Relaxed surfaces of MgNi5P2 (Immm)

Miller indices refer to the conventional cell with roughly a = 3.4 Å, b = 6.5 Å, c = 9.0 Å. A slab's termination, or an adsorbate's site, needn't be the most stable one. Unless it was free, the lattice is the bulk crystal's, which may come from another functional.

A (110) slab (6 Mg, 30 Ni and 12 P atoms), relaxed in RPBE:
48
Lattice="5.8266 0 0 2.3393 11.416 0 0 0 23.5619" pbc="T T F"
Mg 5.775 0.073 7.563
Ni 3.307 1.178 8.012
Ni 5.193 2.72 8.019
Ni 4.434 6.925 8.094
Ni 6.3 8.445 8.075
P 1.352 2.13 8.557
P 4.72 4.853 8.567
P 2.445 7.76 8.575
P 5.812 10.533 8.572
Ni 4.015 9.304 8.657
Ni 3.014 3.5 8.814
Ni 1.636 0.182 9.632
Ni 6.524 4.119 9.637
Ni 2.801 5.842 9.643
Ni 7.664 9.866 9.641
Mg 6.04 6.871 10.293
Mg 4.828 1.238 10.354
Ni 2.107 2.397 10.84
Ni 4.241 4.139 10.836
Ni 3.261 8.109 10.792
Ni 5.374 9.833 10.802
P 2.465 0.464 11.795
P 6.056 3.393 11.796
Ni 1.92 4.788 11.781
P 3.611 6.184 11.766
P 7.201 9.113 11.767
Ni 3.09 10.496 11.781
Ni 5.426 5.438 12.726
Ni 1.733 7.179 12.722
Ni 0.579 1.467 12.77
Ni 6.632 11.16 12.76
Mg 4.838 8.339 13.208
Mg 3.627 2.705 13.269
Ni 1.039 3.734 13.919
Ni 3.142 5.457 13.925
Ni 2.204 9.394 13.93
Ni 4.341 11.126 13.921
Ni 6.653 6.077 14.748
Ni 5.652 0.273 14.905
P 1.395 1.816 14.987
P 4.947 4.723 14.995
P 2.488 7.447 15.005
P 6.194 10.459 14.99
Ni 3.367 1.131 15.487
Ni 5.232 2.651 15.467
Ni 4.474 6.856 15.543
Ni 6.359 8.398 15.55
Mg 3.891 9.504 15.999

A (110) slab with N added as an adsorbate (6 Mg, 1 N, 30 Ni and 12 P atoms), relaxed in RPBE with the first 31 atoms held:
49
Lattice="5.8266 0 0 2.3393 11.416 0 0 0 23.5619" pbc="T T F"
Mg 5.775 0.073 6.313
Ni 3.307 1.178 6.762
Ni 5.193 2.72 6.769
Ni 4.434 6.925 6.844
Ni 6.3 8.445 6.825
P 1.352 2.13 7.307
P 4.72 4.853 7.317
P 2.445 7.76 7.325
P 5.812 10.533 7.322
Ni 4.015 9.304 7.407
Ni 3.014 3.5 7.564
Ni 1.636 0.182 8.382
Ni 6.524 4.119 8.387
Ni 2.801 5.842 8.393
Ni 7.664 9.866 8.391
Mg 6.04 6.871 9.043
Mg 4.828 1.238 9.104
Ni 3.261 8.109 9.542
Ni 2.107 2.397 9.59
Ni 4.241 4.139 9.586
Ni 5.374 9.833 9.552
P 2.465 0.464 10.545
P 6.056 3.393 10.546
Ni 1.92 4.788 10.531
P 3.611 6.184 10.516
P 7.201 9.113 10.517
Ni 3.09 10.496 10.531
Ni 0.579 1.467 11.52
Ni 5.426 5.438 11.476
Ni 1.733 7.179 11.472
Ni 6.632 11.16 11.51
Mg 3.621 2.707 12.016
Mg 4.847 8.339 12.009
Ni 1.035 3.738 12.671
Ni 3.14 5.47 12.684
Ni 2.222 9.387 12.689
Ni 4.347 11.098 12.673
Ni 6.636 6.049 13.516
Ni 5.687 0.265 13.689
P 1.416 1.825 13.733
P 4.902 4.693 13.729
P 2.473 7.438 13.678
P 6.221 10.477 13.69
Ni 3.387 1.132 14.222
Ni 5.25 2.643 14.222
Ni 4.395 6.813 14.462
Ni 6.418 8.456 14.471
Mg 3.759 9.657 14.873
N 4.998 8.133 15.49

A (110) slab with N added as an adsorbate (6 Mg, 1 N, 30 Ni and 12 P atoms), relaxed in RPBE with the first 31 atoms held:
49
Lattice="5.8266 0 0 2.3393 11.416 0 0 0 23.5619" pbc="T T F"
Mg 5.775 0.073 6.313
Ni 3.307 1.178 6.762
Ni 5.193 2.72 6.769
Ni 4.434 6.925 6.844
Ni 6.3 8.445 6.825
P 1.352 2.13 7.307
P 4.72 4.853 7.317
P 2.445 7.76 7.325
P 5.812 10.533 7.322
Ni 4.015 9.304 7.407
Ni 3.014 3.5 7.564
Ni 1.636 0.182 8.382
Ni 6.524 4.119 8.387
Ni 2.801 5.842 8.393
Ni 7.664 9.866 8.391
Mg 6.04 6.871 9.043
Mg 4.828 1.238 9.104
Ni 3.261 8.109 9.542
Ni 2.107 2.397 9.59
Ni 4.241 4.139 9.586
Ni 5.374 9.833 9.552
P 2.465 0.464 10.545
P 6.056 3.393 10.546
Ni 1.92 4.788 10.531
P 3.611 6.184 10.516
P 7.201 9.113 10.517
Ni 3.09 10.496 10.531
Ni 0.579 1.467 11.52
Ni 5.426 5.438 11.476
Ni 1.733 7.179 11.472
Ni 6.632 11.16 11.51
Mg 4.813 8.324 11.946
Mg 3.693 2.708 12.094
Ni 1.097 3.73 12.657
Ni 3.156 5.433 12.675
Ni 2.231 9.442 12.707
Ni 4.249 11.109 12.695
Ni 6.711 6.031 13.523
P 1.46 1.79 13.625
P 6.164 10.343 13.587
P 4.967 4.751 13.747
P 2.525 7.458 13.732
Ni 5.524 0.392 14.066
Ni 4.498 6.854 14.293
Ni 6.387 8.344 14.266
Ni 3.152 0.798 14.521
Ni 5.513 2.793 14.465
Mg 3.937 9.485 14.797
N 4.549 1.558 15.223

A (103) slab with N added as an adsorbate (4 Mg, 1 N, 20 Ni and 8 P atoms), relaxed in RPBE with the first 17 atoms held:
33
Lattice="6.4814 0 0 -3.2407 6.9258 0 0 0 22.3777" pbc="T T F"
P 3.241 1.17 5.91
Ni 2.012 3.001 6.453
Ni 4.47 3.001 6.453
Ni 3.241 5.332 6.506
Mg 0 5.338 6.602
Ni 1.309 0.549 6.704
Ni 5.173 0.549 6.704
P 0 2.416 7.012
P 3.241 3.921 8.12
Ni -1.952 5.793 8.671
Ni 1.952 5.793 8.671
Ni 0 1.088 8.8
Mg 3.241 1.079 8.777
Ni -1.282 3.273 8.917
Ni 1.282 3.273 8.917
P 0 5.126 9.428
P 3.241 6.535 10.45
Ni 1.291 1.491 10.932
Ni 5.225 1.478 10.925
Mg 3.233 3.647 11.119
Ni -0.002 3.674 11.111
Ni 1.3 5.854 11.187
Ni -1.344 5.889 11.312
P 3.269 0.842 11.664
P 0.001 2.259 12.84
Ni 1.369 4.045 13.209
N -1.593 5.892 13.305
Ni 2.009 1.562 13.411
Ni 4.485 1.637 13.398
Ni -1.346 4.082 13.356
Ni 0.165 6.247 13.354
Mg 2.907 6.292 13.451
P 3.202 3.324 14.121

A (103) slab with N added as an adsorbate (4 Mg, 1 N, 20 Ni and 8 P atoms), relaxed in RPBE with the first 17 atoms held:
33
Lattice="6.4814 0 0 -3.2407 6.9258 0 0 0 22.3777" pbc="T T F"
P 3.241 1.17 5.91
Ni 2.012 3.001 6.453
Ni 4.47 3.001 6.453
Ni 3.241 5.332 6.506
Mg 0 5.338 6.602
Ni 1.309 0.549 6.704
Ni 5.173 0.549 6.704
P 0 2.416 7.012
P 3.241 3.921 8.12
Ni -1.952 5.793 8.671
Ni 1.952 5.793 8.671
Ni 0 1.088 8.8
Mg 3.241 1.079 8.777
Ni -1.282 3.273 8.917
Ni 1.282 3.273 8.917
P 0 5.126 9.428
P 3.241 6.535 10.45
Ni 1.269 1.498 10.899
Ni 5.212 1.498 10.899
Ni 0 3.7 11.125
Mg 3.241 3.7 11.161
Ni -1.28 5.918 11.223
Ni 1.28 5.918 11.223
P 3.241 0.899 11.621
P 0 2.266 12.807
Ni 2.026 1.792 13.33
Ni 4.456 1.792 13.33
Mg 3.241 6.342 13.258
Ni -1.254 4.243 13.396
Ni 1.254 4.243 13.396
Ni 0 6.494 13.463
P 3.241 3.546 14.066
N 0 5.05 14.406

A (103) slab (4 Mg, 20 Ni and 8 P atoms), relaxed in RPBE with the first 17 atoms held:
32
Lattice="6.4814 0 0 -3.2407 6.9258 0 0 0 22.3777" pbc="T T F"
P 3.241 1.17 5.91
Ni 2.012 3.001 6.453
Ni 4.47 3.001 6.453
Ni 3.241 5.332 6.506
Mg 0 5.338 6.602
Ni 1.309 0.549 6.704
Ni 5.173 0.549 6.704
P 0 2.416 7.012
P 3.241 3.921 8.12
Ni -1.952 5.793 8.671
Ni 1.952 5.793 8.671
Ni 0 1.088 8.8
Mg 3.241 1.079 8.777
Ni -1.282 3.273 8.917
Ni 1.282 3.273 8.917
P 0 5.126 9.428
P 3.241 6.535 10.45
Ni 1.28 1.462 10.964
Ni 5.196 1.466 10.959
Ni 0.003 3.652 11.081
Mg 3.241 3.659 11.103
Ni -1.289 5.868 11.206
Ni 1.289 5.869 11.206
P 3.241 0.815 11.757
P -0.001 2.324 12.867
Ni -1.312 4.188 13.173
Ni 1.311 4.191 13.178
Mg 3.238 6.326 13.275
Ni 2.015 1.742 13.422
Ni 4.47 1.736 13.429
Ni -0.003 6.333 13.373
P 3.241 3.571 13.984

A (110) slab with Cl added as an adsorbate (1 Cl, 6 Mg, 30 Ni and 12 P atoms), relaxed in r2SCAN with the first 31 atoms held:
49
Lattice="5.6984 0 0 2.1675 11.1888 0 0 0 23.4205" pbc="T T F"
Mg 5.658 0.057 6.288
Ni 3.213 1.172 6.754
Ni 5.036 2.676 6.761
Ni 4.259 6.805 6.839
Ni 6.056 8.291 6.819
P 1.282 2.081 7.288
P 4.586 4.774 7.287
P 2.288 7.592 7.296
P 5.581 10.343 7.304
Ni 3.82 9.125 7.397
Ni 2.905 3.443 7.543
Ni 1.597 0.177 8.35
Ni 6.343 4.035 8.356
Ni 2.682 5.722 8.36
Ni 7.392 9.671 8.358
Mg 4.72 1.199 9.048
Mg 5.847 6.72 8.99
Ni 2.035 2.361 9.531
Ni 4.097 4.062 9.527
Ni 3.092 7.959 9.486
Ni 5.139 9.646 9.496
P 3.481 6.076 10.444
P 6.927 8.918 10.445
P 2.424 0.471 10.475
P 5.87 3.313 10.477
Ni 1.826 4.694 10.46
Ni 2.91 10.289 10.46
Ni 0.561 1.43 11.435
Ni 5.254 5.327 11.393
Ni 1.617 7.027 11.39
Ni 6.379 10.932 11.424
Mg 3.5 2.674 11.929
Mg 4.628 8.179 11.906
Ni 0.969 3.672 12.561
Ni 3.028 5.382 12.579
Ni 2.032 9.199 12.586
Ni 4.12 10.896 12.561
Ni 6.435 5.943 13.375
Ni 5.529 0.27 13.537
P 1.368 1.805 13.62
P 4.762 4.597 13.631
P 2.362 7.302 13.597
P 5.931 10.252 13.58
Ni 3.289 1.098 14.11
Ni 5.092 2.575 14.081
Ni 4.265 6.645 14.276
Ni 6.206 8.258 14.277
Mg 3.512 9.549 14.694
Cl 4.784 8.008 16.07

A (110) slab with Cl added as an adsorbate (1 Cl, 6 Mg, 30 Ni and 12 P atoms), relaxed in r2SCAN with the first 31 atoms held:
49
Lattice="5.6984 0 0 2.1675 11.1888 0 0 0 23.4205" pbc="T T F"
Mg 5.658 0.057 6.288
Ni 3.213 1.172 6.754
Ni 5.036 2.676 6.761
Ni 4.259 6.805 6.839
Ni 6.056 8.291 6.819
P 1.282 2.081 7.288
P 4.586 4.774 7.287
P 2.288 7.592 7.296
P 5.581 10.343 7.304
Ni 3.82 9.125 7.397
Ni 2.905 3.443 7.543
Ni 1.597 0.177 8.35
Ni 6.343 4.035 8.356
Ni 2.682 5.722 8.36
Ni 7.392 9.671 8.358
Mg 4.72 1.199 9.048
Mg 5.847 6.72 8.99
Ni 2.035 2.361 9.531
Ni 4.097 4.062 9.527
Ni 3.092 7.959 9.486
Ni 5.139 9.646 9.496
P 3.481 6.076 10.444
P 6.927 8.918 10.445
P 2.424 0.471 10.475
P 5.87 3.313 10.477
Ni 1.826 4.694 10.46
Ni 2.91 10.289 10.46
Ni 0.561 1.43 11.435
Ni 5.254 5.327 11.393
Ni 1.617 7.027 11.39
Ni 6.379 10.932 11.424
Mg 4.628 8.193 11.86
Mg 3.54 2.628 11.99
Ni 0.923 3.643 12.586
Ni 3.008 5.332 12.567
Ni 2.066 9.226 12.576
Ni 4.142 10.966 12.598
Ni 6.471 5.937 13.383
Ni 5.49 0.29 13.487
P 1.357 1.785 13.595
P 4.785 4.634 13.615
P 2.391 7.313 13.62
P 5.926 10.205 13.591
Ni 4.328 6.716 14.149
Ni 6.153 8.203 14.153
Ni 3.21 1.011 14.303
Ni 5.161 2.643 14.279
Mg 3.71 9.327 14.642
Cl 4.069 1.989 16.069

A (110) slab with Cl added as an adsorbate (1 Cl, 6 Mg, 30 Ni and 12 P atoms), relaxed in r2SCAN with the first 31 atoms held:
49
Lattice="5.6984 0 0 2.1675 11.1888 0 0 0 23.4205" pbc="T T F"
Mg 5.658 0.057 6.288
Ni 3.213 1.172 6.754
Ni 5.036 2.676 6.761
Ni 4.259 6.805 6.839
Ni 6.056 8.291 6.819
P 1.282 2.081 7.288
P 4.586 4.774 7.287
P 2.288 7.592 7.296
P 5.581 10.343 7.304
Ni 3.82 9.125 7.397
Ni 2.905 3.443 7.543
Ni 1.597 0.177 8.35
Ni 6.343 4.035 8.356
Ni 2.682 5.722 8.36
Ni 7.392 9.671 8.358
Mg 4.72 1.199 9.048
Mg 5.847 6.72 8.99
Ni 2.035 2.361 9.531
Ni 4.097 4.062 9.527
Ni 3.092 7.959 9.486
Ni 5.139 9.646 9.496
P 3.481 6.076 10.444
P 6.927 8.918 10.445
P 2.424 0.471 10.475
P 5.87 3.313 10.477
Ni 1.826 4.694 10.46
Ni 2.91 10.289 10.46
Ni 0.561 1.43 11.435
Ni 5.254 5.327 11.393
Ni 1.617 7.027 11.39
Ni 6.379 10.932 11.424
Mg 3.519 2.691 11.9
Mg 4.617 8.187 11.882
Ni 0.993 3.679 12.542
Ni 4.108 10.872 12.54
Ni 3.014 5.354 12.557
Ni 2.074 9.211 12.562
Ni 6.47 5.937 13.381
P 1.394 1.805 13.544
P 5.905 10.2 13.544
P 4.779 4.614 13.614
P 2.395 7.318 13.622
Ni 5.58 0.202 13.693
Ni 3.314 1.092 14.012
Ni 5.119 2.582 14.037
Ni 4.333 6.698 14.146
Ni 6.147 8.197 14.134
Mg 3.772 9.253 14.842
Cl 2.549 10.785 16.037

A (110) slab with OH added as an adsorbate (1 H, 6 Mg, 30 Ni, 1 O and 12 P atoms), relaxed in r2SCAN with the first 31 atoms held:
50
Lattice="5.6984 0 0 2.1675 11.1888 0 0 0 23.4205" pbc="T T F"
Mg 5.658 0.057 6.288
Ni 3.213 1.172 6.754
Ni 5.036 2.676 6.761
Ni 4.259 6.805 6.839
Ni 6.056 8.291 6.819
P 1.282 2.081 7.288
P 4.586 4.774 7.287
P 2.288 7.592 7.296
P 5.581 10.343 7.304
Ni 3.82 9.125 7.397
Ni 2.905 3.443 7.543
Ni 1.597 0.177 8.35
Ni 6.343 4.035 8.356
Ni 2.682 5.722 8.36
Ni 7.392 9.671 8.358
Mg 4.72 1.199 9.048
Mg 5.847 6.72 8.99
Ni 2.035 2.361 9.531
Ni 4.097 4.062 9.527
Ni 3.092 7.959 9.486
Ni 5.139 9.646 9.496
P 3.481 6.076 10.444
P 6.927 8.918 10.445
P 2.424 0.471 10.475
P 5.87 3.313 10.477
Ni 1.826 4.694 10.46
Ni 2.91 10.289 10.46
Ni 0.561 1.43 11.435
Ni 5.254 5.327 11.393
Ni 1.617 7.027 11.39
Ni 6.379 10.932 11.424
Mg 3.498 2.679 11.927
Mg 4.627 8.183 11.884
Ni 0.966 3.672 12.559
Ni 3.019 5.38 12.574
Ni 2.044 9.204 12.586
Ni 4.124 10.89 12.564
Ni 6.426 5.933 13.388
Ni 5.544 0.273 13.549
P 1.375 1.813 13.625
P 4.745 4.605 13.642
P 2.338 7.299 13.588
P 5.948 10.26 13.57
Ni 3.296 1.1 14.107
Ni 5.092 2.58 14.078
Ni 4.245 6.656 14.264
Ni 6.207 8.266 14.276
Mg 3.542 9.515 14.696
O 4.666 8.145 15.578
H 4.902 7.818 16.448

A (110) slab with OH added as an adsorbate (1 H, 6 Mg, 30 Ni, 1 O and 12 P atoms), relaxed in r2SCAN with the first 31 atoms held:
50
Lattice="5.6984 0 0 2.1675 11.1888 0 0 0 23.4205" pbc="T T F"
Mg 5.658 0.057 6.288
Ni 3.213 1.172 6.754
Ni 5.036 2.676 6.761
Ni 4.259 6.805 6.839
Ni 6.056 8.291 6.819
P 1.282 2.081 7.288
P 4.586 4.774 7.287
P 2.288 7.592 7.296
P 5.581 10.343 7.304
Ni 3.82 9.125 7.397
Ni 2.905 3.443 7.543
Ni 1.597 0.177 8.35
Ni 6.343 4.035 8.356
Ni 2.682 5.722 8.36
Ni 7.392 9.671 8.358
Mg 4.72 1.199 9.048
Mg 5.847 6.72 8.99
Ni 2.035 2.361 9.531
Ni 4.097 4.062 9.527
Ni 3.092 7.959 9.486
Ni 5.139 9.646 9.496
P 3.481 6.076 10.444
P 6.927 8.918 10.445
P 2.424 0.471 10.475
P 5.87 3.313 10.477
Ni 1.826 4.694 10.46
Ni 2.91 10.289 10.46
Ni 0.561 1.43 11.435
Ni 5.254 5.327 11.393
Ni 1.617 7.027 11.39
Ni 6.379 10.932 11.424
Mg 4.629 8.198 11.858
Mg 3.528 2.632 11.979
Ni 0.919 3.643 12.591
Ni 3.006 5.335 12.571
Ni 2.061 9.222 12.571
Ni 4.15 10.974 12.595
Ni 6.469 5.943 13.386
Ni 5.506 0.27 13.492
P 1.338 1.784 13.611
P 4.785 4.641 13.621
P 2.386 7.317 13.623
P 5.928 10.222 13.605
Ni 4.325 6.723 14.149
Ni 6.148 8.213 14.155
Ni 3.208 1.036 14.292
Ni 5.138 2.647 14.267
Mg 3.703 9.338 14.631
O 4.006 2.064 15.662
H 3.423 2.774 15.948

A (110) slab (6 Mg, 30 Ni and 12 P atoms), relaxed in HSE06+D4 with the first 31 atoms held:
48
Lattice="5.6984 0 0 2.1675 11.1888 0 0 0 23.4205" pbc="T T F"
Mg 5.658 0.057 6.288
Ni 3.213 1.172 6.754
Ni 5.036 2.676 6.761
Ni 4.259 6.805 6.839
Ni 6.056 8.291 6.819
P 1.282 2.081 7.288
P 4.586 4.774 7.287
P 2.288 7.592 7.296
P 5.581 10.343 7.304
Ni 3.82 9.125 7.397
Ni 2.905 3.443 7.543
Ni 1.597 0.177 8.35
Ni 6.343 4.035 8.356
Ni 2.682 5.722 8.36
Ni 7.392 9.671 8.358
Mg 4.72 1.199 9.048
Mg 5.847 6.72 8.99
Ni 2.035 2.361 9.531
Ni 4.097 4.062 9.527
Ni 3.092 7.959 9.486
Ni 5.139 9.646 9.496
P 3.481 6.076 10.444
P 6.927 8.918 10.445
P 2.424 0.471 10.475
P 5.87 3.313 10.477
Ni 1.826 4.694 10.46
Ni 2.91 10.289 10.46
Ni 0.561 1.43 11.435
Ni 5.254 5.327 11.393
Ni 1.617 7.027 11.39
Ni 6.379 10.932 11.424
Mg 4.619 8.219 11.819
Mg 3.491 2.66 11.874
Ni 0.984 3.638 12.542
Ni 3.037 5.34 12.54
Ni 2.046 9.191 12.542
Ni 4.134 10.907 12.542
Ni 6.503 5.904 13.409
Ni 5.542 0.217 13.556
P 1.311 1.769 13.574
P 4.799 4.64 13.565
P 2.371 7.305 13.585
P 5.935 10.25 13.568
Ni 5.056 2.604 14.019
Ni 3.246 1.108 14.064
Ni 4.318 6.721 14.101
Ni 6.152 8.244 14.13
Mg 3.681 9.343 14.58

A (110) slab with Cl added as an adsorbate (1 Cl, 6 Mg, 30 Ni and 12 P atoms), relaxed in HSE06+D4 with the first 31 atoms held:
49
Lattice="5.6984 0 0 2.1675 11.1888 0 0 0 23.4205" pbc="T T F"
Mg 5.658 0.057 6.288
Ni 3.213 1.172 6.754
Ni 5.036 2.676 6.761
Ni 4.259 6.805 6.839
Ni 6.056 8.291 6.819
P 1.282 2.081 7.288
P 4.586 4.774 7.287
P 2.288 7.592 7.296
P 5.581 10.343 7.304
Ni 3.82 9.125 7.397
Ni 2.905 3.443 7.543
Ni 1.597 0.177 8.35
Ni 6.343 4.035 8.356
Ni 2.682 5.722 8.36
Ni 7.392 9.671 8.358
Mg 4.72 1.199 9.048
Mg 5.847 6.72 8.99
Ni 2.035 2.361 9.531
Ni 4.097 4.062 9.527
Ni 3.092 7.959 9.486
Ni 5.139 9.646 9.496
P 3.481 6.076 10.444
P 6.927 8.918 10.445
P 2.424 0.471 10.475
P 5.87 3.313 10.477
Ni 1.826 4.694 10.46
Ni 2.91 10.289 10.46
Ni 0.561 1.43 11.435
Ni 5.254 5.327 11.393
Ni 1.617 7.027 11.39
Ni 6.379 10.932 11.424
Mg 4.608 8.226 11.84
Mg 3.49 2.655 11.869
Ni 0.981 3.642 12.539
Ni 4.13 10.886 12.542
Ni 3.055 5.38 12.55
Ni 2.026 9.18 12.561
Ni 6.497 5.883 13.428
Ni 5.537 0.238 13.549
P 2.365 7.293 13.547
P 5.938 10.267 13.534
P 1.323 1.779 13.567
P 4.789 4.614 13.556
Ni 5.063 2.593 14.013
Ni 3.247 1.108 14.061
Ni 4.251 6.627 14.241
Ni 6.233 8.287 14.242
Mg 3.489 9.57 14.64
Cl 4.773 8.031 15.957

A (110) slab with OH added as an adsorbate (1 H, 6 Mg, 30 Ni, 1 O and 12 P atoms), relaxed in HSE06+D4 with the first 31 atoms held:
50
Lattice="5.6984 0 0 2.1675 11.1888 0 0 0 23.4205" pbc="T T F"
Mg 5.658 0.057 6.288
Ni 3.213 1.172 6.754
Ni 5.036 2.676 6.761
Ni 4.259 6.805 6.839
Ni 6.056 8.291 6.819
P 1.282 2.081 7.288
P 4.586 4.774 7.287
P 2.288 7.592 7.296
P 5.581 10.343 7.304
Ni 3.82 9.125 7.397
Ni 2.905 3.443 7.543
Ni 1.597 0.177 8.35
Ni 6.343 4.035 8.356
Ni 2.682 5.722 8.36
Ni 7.392 9.671 8.358
Mg 4.72 1.199 9.048
Mg 5.847 6.72 8.99
Ni 2.035 2.361 9.531
Ni 4.097 4.062 9.527
Ni 3.092 7.959 9.486
Ni 5.139 9.646 9.496
P 3.481 6.076 10.444
P 6.927 8.918 10.445
P 2.424 0.471 10.475
P 5.87 3.313 10.477
Ni 1.826 4.694 10.46
Ni 2.91 10.289 10.46
Ni 0.561 1.43 11.435
Ni 5.254 5.327 11.393
Ni 1.617 7.027 11.39
Ni 6.379 10.932 11.424
Mg 4.607 8.224 11.822
Mg 3.484 2.662 11.868
Ni 0.981 3.64 12.537
Ni 3.046 5.375 12.549
Ni 4.136 10.88 12.543
Ni 2.036 9.184 12.563
Ni 6.491 5.867 13.452
P 2.338 7.289 13.538
P 5.955 10.275 13.526
Ni 5.557 0.234 13.569
P 1.332 1.786 13.569
P 4.772 4.624 13.567
Ni 5.063 2.595 14.006
Ni 3.256 1.109 14.061
Ni 4.234 6.648 14.23
Ni 6.223 8.292 14.241
Mg 3.528 9.529 14.635
O 4.661 8.16 15.472
H 4.889 7.844 16.344
